Relaxed point defects in SrCaHf2O6 (Pmn21)

Each is one defect in a periodic cell, named by the atoms that it adds and removes. Nearby atoms may have rearranged, and its site needn't be the most stable one. Unless it was free, the lattice is the bulk crystal's, which may come from another functional.

F in place of one O atom (Ca8FHf16O47Sr8, charge -1), loosely relaxed in r2SCAN+rVV10:
80
Lattice="0 0 -11.2986 8.0378 5.7593 -5.6493 8.0378 -5.7593 -5.6493" pbc="T T T"
Hf 14.042 -1.433 -19.772
O 12.061 -1.302 -19.18
O 14.448 0.265 -18.621
O 9.802 3.088 -18.186
O 12.054 1.592 -17.343
Hf 10.051 1.427 -16.954
Hf 14.067 1.435 -16.947
Ca 12.02 -1.716 -16.832
O 8.039 1.553 -16.557
O 8.038 -4.538 -16.469
O 10.412 -0.274 -15.848
O 13.674 -0.278 -15.826
O 10.295 -3.069 -15.366
O 10.379 2.679 -15.33
F 8.037 -0.389 -14.871
O 8.039 4.192 -14.526
Sr 12.017 1.199 -14.16
Ca 8.039 -4.178 -14.12
Hf 6.219 -1.435 -14.145
Hf 9.858 -1.435 -14.146
Hf 14.023 -1.433 -14.138
Ca 8.035 1.756 -14.066
O 4.079 -1.367 -13.672
O 11.997 -1.366 -13.674
O 14.414 0.262 -13.01
O 6.41 0.248 -12.948
O 9.664 0.246 -12.947
O 6.39 3.053 -12.528
O 9.689 3.052 -12.531
O 6.208 -2.641 -12.425
O 9.868 -2.64 -12.427
O 4.023 1.61 -11.698
O 12.054 1.609 -11.7
Ca 4.074 -1.727 -11.331
Ca 12.002 -1.728 -11.332
Sr 8.037 -1.337 -11.306
Hf 2.003 1.405 -11.314
Hf 6.043 1.416 -11.295
Hf 10.033 1.416 -11.296
Hf 14.073 1.405 -11.313
Sr 8.04 4.5 -11.322
O 8.039 -4.412 -10.744
O 8.038 1.297 -10.719
O 2.42 -0.269 -10.151
O 5.632 -0.281 -10.155
O 10.447 -0.277 -10.154
O 13.659 -0.27 -10.151
O 5.679 -3.099 -9.657
O 10.401 -3.095 -9.66
O 5.693 2.679 -9.705
O 10.386 2.683 -9.71
O 8.038 4.128 -8.859
O 8.039 -1.626 -8.829
Hf 2.035 -1.433 -8.474
Hf 5.99 -1.436 -8.485
Hf 10.088 -1.437 -8.486
Sr 3.982 1.313 -8.501
Sr 12.091 1.312 -8.5
Ca 8.035 -4.05 -8.396
Ca 8.038 1.722 -8.385
O 4.018 -1.302 -7.882
O 1.631 0.265 -7.324
O 6.424 0.267 -7.345
O 9.654 0.266 -7.345
O 6.361 -2.702 -6.876
O 9.718 -2.703 -6.878
O 6.272 3.091 -6.881
O 4.025 1.593 -6.044
Sr 8.041 -1.238 -5.835
Hf 6.026 1.427 -5.653
Sr 8.038 4.408 -5.697
Hf 2.011 1.436 -5.649
Ca 4.053 -1.717 -5.533
O 5.666 -0.277 -4.551
O 2.403 -0.275 -4.527
O 5.776 -3.068 -4.068
O 5.703 2.675 -4.025
Sr 4.059 1.199 -2.859
Hf 2.055 -1.431 -2.84
O 1.659 0.261 -1.711

F in place of one O atom (Ca8FHf16O47Sr8, atomic moments summing to 0.5 μB), loosely relaxed in r2SCAN+rVV10:
80
Lattice="0 0 -11.2986 8.0378 5.7593 -5.6493 8.0378 -5.7593 -5.6493" pbc="T T T"
Hf 14.054 -1.44 -19.778
O 12.062 -1.314 -19.207
O 14.448 0.258 -18.623
O 12.063 1.617 -17.368
Hf 10.058 1.427 -16.958
Hf 14.072 1.432 -16.952
Ca 12.051 -1.707 -16.873
O 8.039 1.442 -16.501
O 8.038 -4.515 -16.449
O 10.456 -0.257 -15.824
O 13.674 -0.266 -15.815
O 5.801 -3.059 -15.354
O 10.27 -3.058 -15.354
O 10.386 2.689 -15.35
F 8.039 -0.664 -14.796
O 8.039 4.181 -14.528
Sr 12.052 1.256 -14.154
Ca 8.038 -4.193 -14.104
Hf 6.064 -1.428 -14.122
Hf 10.014 -1.427 -14.122
Hf 14.052 -1.43 -14.14
Ca 8.036 1.687 -14.088
O 4.066 -1.346 -13.633
O 12.01 -1.344 -13.633
O 6.408 0.255 -12.956
O 9.667 0.253 -12.955
O 14.428 0.263 -13.005
O 9.78 -2.651 -12.468
O 6.294 -2.649 -12.464
O 6.376 3.053 -12.533
O 9.701 3.052 -12.535
O 4.017 1.619 -11.685
O 12.06 1.618 -11.686
Ca 4.044 -1.723 -11.273
Ca 12.033 -1.723 -11.272
Sr 8.038 -1.296 -11.294
Hf 1.997 1.412 -11.317
Hf 6.041 1.427 -11.296
Hf 10.036 1.426 -11.297
Hf 14.08 1.413 -11.316
Sr 8.04 4.49 -11.34
O 8.039 -4.423 -10.75
O 8.038 1.311 -10.723
O 2.412 -0.263 -10.152
O 5.633 -0.27 -10.156
O 10.445 -0.268 -10.155
O 13.667 -0.264 -10.152
O 5.689 -3.077 -9.684
O 10.389 -3.075 -9.687
O 5.679 2.696 -9.708
O 10.397 2.698 -9.71
O 8.038 4.132 -8.876
O 8.039 -1.612 -8.839
Hf 2.023 -1.44 -8.481
Hf 5.998 -1.432 -8.486
Hf 10.079 -1.433 -8.487
Sr 3.992 1.282 -8.523
Sr 12.083 1.281 -8.523
Ca 8.037 -4.04 -8.408
Ca 8.038 1.708 -8.387
O 4.016 -1.313 -7.908
O 1.63 0.258 -7.325
O 6.417 0.264 -7.34
O 9.661 0.262 -7.34
O 6.358 -2.701 -6.884
O 9.72 -2.702 -6.886
O 6.309 3.084 -6.885
O 9.766 3.082 -6.889
O 4.014 1.618 -6.07
Sr 8.039 -1.234 -5.825
Hf 2.005 1.432 -5.654
Hf 6.018 1.427 -5.658
Sr 8.039 4.434 -5.688
Ca 4.025 -1.708 -5.575
O 2.403 -0.265 -4.516
O 5.622 -0.259 -4.526
O 5.694 2.686 -4.047
Sr 4.024 1.256 -2.854
Hf 2.025 -1.43 -2.842
O 1.648 0.262 -1.706

F in place of one O atom (Ca20FHf40O119Sr20, charge +1), relaxed in r2SCAN+rVV10:
200
Lattice="-8.0378 -5.7593 11.2986 8.0378 -5.7593 11.2986 -8.0378 11.5186 5.6493" pbc="T T T"
O -4.037 4.447 3.422
O -1.623 0.253 3.959
O -1.6 3.043 4.358
O -4.013 1.635 5.212
Sr 0.001 -1.285 5.6
Hf -2.003 1.423 5.638
Hf -6.037 7.177 5.643
Ca -4.015 -1.729 5.71
Ca -4.056 4.036 5.784
O 0.001 1.32 6.188
O -5.629 -0.262 6.779
O -2.398 -0.259 6.777
O -5.652 5.491 6.795
O -2.347 -3.057 7.229
O 2.348 -3.056 7.229
O -5.69 2.701 7.229
O -2.347 2.709 7.213
O -5.687 8.458 7.224
O 0.001 -1.61 8.061
O -8.037 4.132 8.071
O -8.037 9.909 8.055
Sr -4.014 1.281 8.438
Sr -4.019 7.029 8.43
Ca 0 -4.043 8.543
Hf -6.016 -1.425 8.457
Hf -2.016 -1.427 8.461
Hf 2.017 -1.427 8.461
Ca 0 1.713 8.539
Hf -6.029 4.328 8.483
Hf -2.015 4.332 8.473
Ca -8.037 7.469 8.544
O -4.018 -1.315 9.011
O -4.021 4.426 9.015
O -6.422 0.253 9.622
O -1.619 0.261 9.609
O 1.62 0.261 9.609
O -9.652 6.016 9.614
O -6.423 6.016 9.615
O -6.358 -2.7 10.056
O -1.684 -2.701 10.057
O 1.685 -2.702 10.056
O -6.367 3.044 10.066
O -1.68 3.048 10.055
O -9.711 8.808 10.053
O -6.364 8.807 10.052
O -4.023 -4.143 10.899
O 4.025 -4.143 10.9
O -4.021 1.593 10.9
O -4.019 7.364 10.883
Sr -8.037 -1.268 11.19
Sr 0.001 -1.277 11.226
Hf -6.037 -4.335 11.292
Hf -2.002 -4.335 11.297
Hf 2.004 -4.335 11.297
Hf 6.039 -4.335 11.293
Ca -4.008 -1.718 11.339
Ca 4.009 -1.717 11.339
Hf -10.038 1.418 11.304
Hf -6.036 1.418 11.304
Hf -2 1.418 11.293
Hf 2.001 1.418 11.293
Sr -8.037 4.483 11.263
Hf -10.04 7.178 11.295
Hf -6.034 7.179 11.295
Ca -4.016 4.037 11.367
O 0.001 -4.431 11.849
O 0.001 1.304 11.849
O -8.037 7.077 11.849
O -8.037 -4.427 11.856
O -8.037 1.284 11.867
O -5.639 -6.023 12.435
O -2.4 -6.031 12.43
O 2.402 -6.03 12.431
O 5.641 -6.024 12.435
O -2.412 -0.267 12.445
O 2.413 -0.266 12.445
O -10.44 5.489 12.436
O -5.634 5.49 12.436
O -2.402 5.493 12.436
O -10.433 -0.281 12.461
O -5.641 -0.279 12.461
O -2.359 -3.057 12.889
O 2.36 -3.056 12.889
O -5.72 -3.043 12.897
O 5.724 -3.045 12.899
O -10.379 2.698 12.885
O -5.695 2.699 12.885
O -2.332 2.707 12.876
F -8.037 -1.609 13.648
O 0.001 -1.62 13.684
O -8.037 4.156 13.716
O 0.001 4.155 13.717
Sr -4.013 -4.52 14.061
Sr 4.014 -4.519 14.061
Hf -1.986 -1.428 14.113
Hf 1.987 -1.428 14.113
Sr -12.082 1.319 14.078
Sr -3.993 1.319 14.078
Hf -10.054 4.338 14.119
Hf -6.02 4.338 14.119
Hf -2.013 4.342 14.118
Sr -12.056 7.038 14.084
Sr -4.019 7.038 14.085
Ca -8.039 -4.111 14.208
Ca 0 -4.062 14.197
Hf -10.187 -1.429 14.163
Hf -5.887 -1.429 14.163
Ca -8.037 1.749 14.201
Ca 0.001 1.732 14.191
O -4.017 -7.091 14.661
O 4.018 -7.091 14.661
O -3.999 -1.312 14.721
O -12.057 4.43 14.672
O -4.017 4.43 14.672
O -6.415 -5.506 15.258
O -1.627 -5.499 15.252
O 1.628 -5.499 15.253
O -9.614 0.224 15.25
O -6.46 0.224 15.25
O -1.607 0.26 15.254
O 1.608 0.26 15.255
O -14.459 6.028 15.264
O -9.661 6.025 15.263
O -6.414 6.024 15.263
O -1.615 6.028 15.264
O -6.437 -2.717 15.655
O -1.658 -2.7 15.703
O 1.659 -2.7 15.703
O -9.71 3.037 15.697
O -6.365 3.037 15.696
O -1.679 3.052 15.704
O 1.68 3.051 15.703
O -4.023 -4.125 16.51
O -12.055 1.587 16.528
O -4.019 1.587 16.528
Sr 0.001 -7.041 16.898
Hf -6.034 -4.336 16.935
Hf -2.004 -4.336 16.934
Hf 2.005 -4.336 16.934
Sr -8.037 -1.288 16.935
Sr 0.001 -1.281 16.928
Hf -10.038 1.412 16.94
Hf -6.036 1.412 16.94
Hf -2 1.418 16.941
Sr -8.037 4.479 16.898
Sr 0.001 4.48 16.902
Ca -4.021 -7.488 17.008
Ca -12.057 4.028 17.016
Ca -4.016 4.028 17.016
Ca -3.98 -1.724 17.083
O 0.001 -4.445 17.484
O -8.037 1.306 17.493
O 0.001 1.322 17.493
O -5.639 -6.017 18.076
O -2.408 -6.021 18.077
O -10.438 -0.275 18.08
O -5.636 -0.274 18.08
O -2.385 -0.269 18.093
O -2.343 -8.818 18.529
O 2.344 -8.818 18.529
O -5.69 -3.05 18.511
O -2.347 -3.059 18.528
O -10.378 2.69 18.521
O -5.696 2.69 18.521
O -2.35 2.697 18.523
O 0.001 -7.363 19.363
O -8.037 -1.619 19.374
O -8.037 4.146 19.351
Sr -4.023 -4.478 19.736
Sr -4.018 1.27 19.728
Ca 0.001 -9.799 19.833
Hf -2.021 -7.184 19.755
Ca 0 -4.052 19.837
Hf -6.022 -1.428 19.772
Hf -2.007 -1.431 19.782
Ca -8.037 1.715 19.841
Hf -14.059 4.32 19.763
Hf -10.049 4.322 19.763
Hf -6.025 4.322 19.763
Hf -2.015 4.32 19.764
O -4.019 -7.074 20.309
O -4.016 -1.334 20.313
O -1.615 -5.506 20.92
O -9.659 0.261 20.904
O -6.416 0.26 20.905
O -1.68 -8.458 21.356
O -6.357 -2.712 21.353
O -1.67 -2.715 21.365
O -9.712 3.052 21.353
O -6.363 3.052 21.352
O -4.016 -4.167 22.198
O -4.018 1.604 22.181
Sr -8.037 -1.284 22.556
Hf -10.041 1.42 22.59
Hf -6.034 1.42 22.59
Ca -4.02 -1.722 22.665
O -8.037 1.315 23.141
O -5.635 -0.266 23.734
O -5.704 -3.052 24.175
Hf -6.024 -1.417 25.417

F in place of one O atom (Ca8FHf16O47Sr8, charge +1), loosely relaxed in HSE06:
80
Lattice="0 0 -11.2986 8.0378 5.7593 -5.6493 8.0378 -5.7593 -5.6493" pbc="T T T"
Hf 14.064 -1.437 -19.78
O 12.058 -1.339 -19.245
O 14.452 0.238 -18.623
O 12.06 1.62 -17.383
Hf 10.042 1.424 -16.957
Hf 14.074 1.427 -16.964
Ca 12.068 -1.718 -16.904
O 8.04 -4.422 -16.395
O 8.037 1.3 -16.4
O 10.435 -0.26 -15.784
O 13.673 -0.247 -15.798
O 10.366 -3.031 -15.364
O 10.392 2.711 -15.382
F 8.039 -1.598 -14.607
O 8.037 4.144 -14.544
Sr 12.085 1.322 -14.167
Hf 5.885 -1.426 -14.093
Hf 10.191 -1.426 -14.094
Ca 8.041 1.725 -14.05
Ca 8.033 -4.117 -14.037
O 4 -1.317 -13.541
O 12.076 -1.317 -13.541
O 6.448 0.218 -12.985
O 9.631 0.219 -12.983
O 14.46 0.255 -12.978
O 6.431 -2.719 -12.603
O 9.644 -2.721 -12.606
O 6.369 3.032 -12.559
O 9.708 3.031 -12.559
O 4.018 1.606 -11.711
O 12.059 1.609 -11.708
Sr 8.038 4.476 -11.367
Sr 8.038 -1.289 -11.326
Hf 1.999 1.431 -11.306
Hf 6.038 1.421 -11.307
Hf 10.038 1.422 -11.305
Ca 3.977 -1.717 -11.176
Ca 12.1 -1.718 -11.176
O 8.038 -4.439 -10.763
O 8.038 1.319 -10.751
O 5.635 -0.257 -10.156
O 10.443 -0.256 -10.155
O 2.386 -0.249 -10.146
O 13.69 -0.249 -10.146
O 10.38 -3.034 -9.752
O 5.694 -3.036 -9.749
O 5.686 2.714 -9.73
O 10.392 2.714 -9.73
O 8.037 -1.607 -8.878
O 8.038 4.149 -8.914
Hf 2.011 -1.435 -8.481
Hf 6.022 -1.428 -8.488
Hf 10.053 -1.427 -8.488
Sr 4.028 1.255 -8.54
Sr 12.05 1.256 -8.538
Hf 6.052 4.331 -8.486
Hf 10.024 4.33 -8.488
Ca 8.039 -4.045 -8.412
Ca 8.037 1.701 -8.398
O 4.017 -1.338 -7.947
O 1.62 0.238 -7.325
O 6.413 0.246 -7.326
O 9.661 0.245 -7.326
O 6.358 -2.71 -6.905
O 9.717 -2.712 -6.908
O 6.379 3.046 -6.904
O 9.696 3.047 -6.904
O 4.015 1.617 -6.086
Sr 8.038 -1.266 -5.771
Hf 6.041 -4.328 -5.657
Hf 2.001 1.426 -5.667
Hf 6.033 1.424 -5.657
Sr 8.036 4.485 -5.695
Ca 4.006 -1.715 -5.607
O 5.642 -0.263 -4.487
O 2.402 -0.246 -4.499
O 5.718 -3.036 -4.059
O 5.678 2.712 -4.085
Sr 3.987 1.321 -2.871
O 1.617 0.254 -1.68

F in place of one O atom (Ca8FHf16O47Sr8, atomic moments summing to 0.7 μB), loosely relaxed in HSE06:
80
Lattice="0 0 -11.2986 8.0378 5.7593 -5.6493 8.0378 -5.7593 -5.6493" pbc="T T T"
Hf 14.066 -1.438 -19.782
O 12.058 -1.325 -19.258
O 14.447 0.252 -18.641
O 12.059 1.613 -17.38
Hf 10.041 1.425 -16.956
Hf 14.073 1.424 -16.966
Ca 12.07 -1.727 -16.922
O 8.039 -4.421 -16.403
O 8.037 1.291 -16.398
O 10.433 -0.277 -15.8
O 13.684 -0.261 -15.817
O 10.392 2.696 -15.367
O 10.359 -3.047 -15.346
F 8.041 -1.599 -14.611
O 8.037 4.145 -14.541
Sr 12.085 1.3 -14.162
Hf 5.89 -1.424 -14.096
Hf 10.187 -1.428 -14.097
Ca 8.029 -4.114 -14.044
Ca 8.038 1.74 -14.048
O 12.074 -1.316 -13.555
O 4.001 -1.3 -13.55
O 6.451 0.23 -13.004
O 9.644 0.234 -13.009
O 14.451 0.264 -12.997
O 6.425 -2.709 -12.59
O 9.644 -2.703 -12.593
O 6.361 3.041 -12.549
O 9.719 3.049 -12.542
O 4.018 1.598 -11.709
O 12.06 1.603 -11.705
Sr 8.033 -1.269 -11.306
Hf 2 1.428 -11.307
Hf 6.038 1.419 -11.308
Hf 10.039 1.422 -11.307
Hf 14.077 1.429 -11.307
Sr 8.035 4.487 -11.35
Ca 3.98 -1.723 -11.187
Ca 12.093 -1.723 -11.181
O 8.037 -4.44 -10.768
O 8.04 1.321 -10.758
O 2.376 -0.265 -10.168
O 5.65 -0.272 -10.177
O 10.431 -0.267 -10.173
O 13.701 -0.263 -10.166
O 5.692 -3.052 -9.738
O 10.378 -3.047 -9.743
O 5.689 2.698 -9.719
O 10.394 2.702 -9.717
O 8.038 -1.611 -8.87
O 8.038 4.14 -8.909
Hf 2.008 -1.435 -8.483
Hf 6.022 -1.429 -8.49
Hf 10.053 -1.429 -8.49
Sr 4.027 1.237 -8.538
Sr 12.051 1.233 -8.537
Hf 6.051 4.327 -8.488
Hf 10.024 4.328 -8.486
Ca 8.035 -4.039 -8.414
Ca 8.033 1.708 -8.399
O 4.017 -1.321 -7.959
O 1.625 0.257 -7.345
O 6.411 0.253 -7.336
O 9.663 0.256 -7.337
O 6.353 -2.706 -6.899
O 9.73 -2.701 -6.895
O 6.377 3.05 -6.895
O 9.703 3.057 -6.887
O 4.013 1.618 -6.086
Sr 8.039 -1.259 -5.769
Hf 2 1.423 -5.669
Hf 6.032 1.423 -5.657
Sr 8.035 4.502 -5.68
Ca 3.997 -1.725 -5.621
O 2.39 -0.256 -4.517
O 5.638 -0.275 -4.502
O 5.68 2.699 -4.075
O 5.723 -3.05 -4.047
Sr 3.985 1.304 -2.87
O 1.618 0.268 -1.698

F in place of one O atom (Ca8FHf16O47Sr8, charge -1), relaxed in HSE06:
80
Lattice="0 0 -11.2986 8.0378 5.7593 -5.6493 8.0378 -5.7593 -5.6493" pbc="T T T"
Hf 14.04 -1.436 -19.77
O 12.061 -1.304 -19.186
O 14.44 0.266 -18.62
O 9.805 3.086 -18.183
O 12.052 1.587 -17.342
Hf 10.05 1.426 -16.952
Hf 14.064 1.439 -16.944
Ca 12.021 -1.711 -16.832
O 8.039 1.551 -16.566
O 8.038 -4.537 -16.476
O 10.41 -0.274 -15.846
O 13.686 -0.278 -15.824
O 10.293 -3.065 -15.362
O 10.369 2.677 -15.327
F 8.038 -0.396 -14.863
O 8.039 4.196 -14.526
Sr 12.019 1.198 -14.167
Ca 8.039 -4.208 -14.131
Hf 6.208 -1.43 -14.138
Hf 9.868 -1.43 -14.138
Hf 14.026 -1.433 -14.135
Ca 8.035 1.754 -14.065
O 4.066 -1.364 -13.677
O 12.009 -1.364 -13.679
O 14.411 0.262 -13.005
O 6.397 0.248 -12.941
O 9.677 0.246 -12.939
O 6.391 3.049 -12.529
O 9.687 3.048 -12.532
O 6.195 -2.639 -12.426
O 9.881 -2.64 -12.428
O 4.023 1.609 -11.699
O 12.053 1.608 -11.7
Ca 4.074 -1.725 -11.337
Ca 12.003 -1.725 -11.339
Sr 8.038 -1.34 -11.317
Hf 2.004 1.408 -11.312
Hf 6.043 1.417 -11.291
Hf 10.033 1.417 -11.291
Hf 14.072 1.408 -11.312
Sr 8.039 4.499 -11.325
O 8.039 -4.401 -10.756
O 8.038 1.298 -10.724
O 5.636 -0.279 -10.151
O 2.413 -0.267 -10.146
O 10.443 -0.277 -10.15
O 13.664 -0.269 -10.146
O 5.684 -3.097 -9.655
O 10.396 -3.094 -9.658
O 5.696 2.683 -9.704
O 10.382 2.687 -9.708
O 8.038 4.129 -8.859
O 8.039 -1.623 -8.836
Hf 2.037 -1.436 -8.472
Hf 5.99 -1.439 -8.483
Hf 10.087 -1.439 -8.483
Sr 3.987 1.317 -8.503
Sr 12.088 1.317 -8.503
Ca 8.036 -4.047 -8.399
Ca 8.038 1.717 -8.39
O 4.017 -1.304 -7.888
O 1.638 0.266 -7.321
O 6.42 0.266 -7.344
O 9.658 0.265 -7.344
O 6.358 -2.703 -6.874
O 9.721 -2.703 -6.874
O 6.27 3.089 -6.881
O 4.026 1.588 -6.043
Sr 8.039 -1.241 -5.849
Hf 6.027 1.425 -5.653
Sr 8.038 4.406 -5.702
Hf 2.014 1.439 -5.645
Ca 4.054 -1.712 -5.533
O 2.391 -0.276 -4.525
O 5.668 -0.276 -4.548
O 5.78 -3.066 -4.063
O 5.712 2.672 -4.023
Sr 4.058 1.199 -2.867
Hf 2.05 -1.432 -2.837
O 1.664 0.262 -1.706
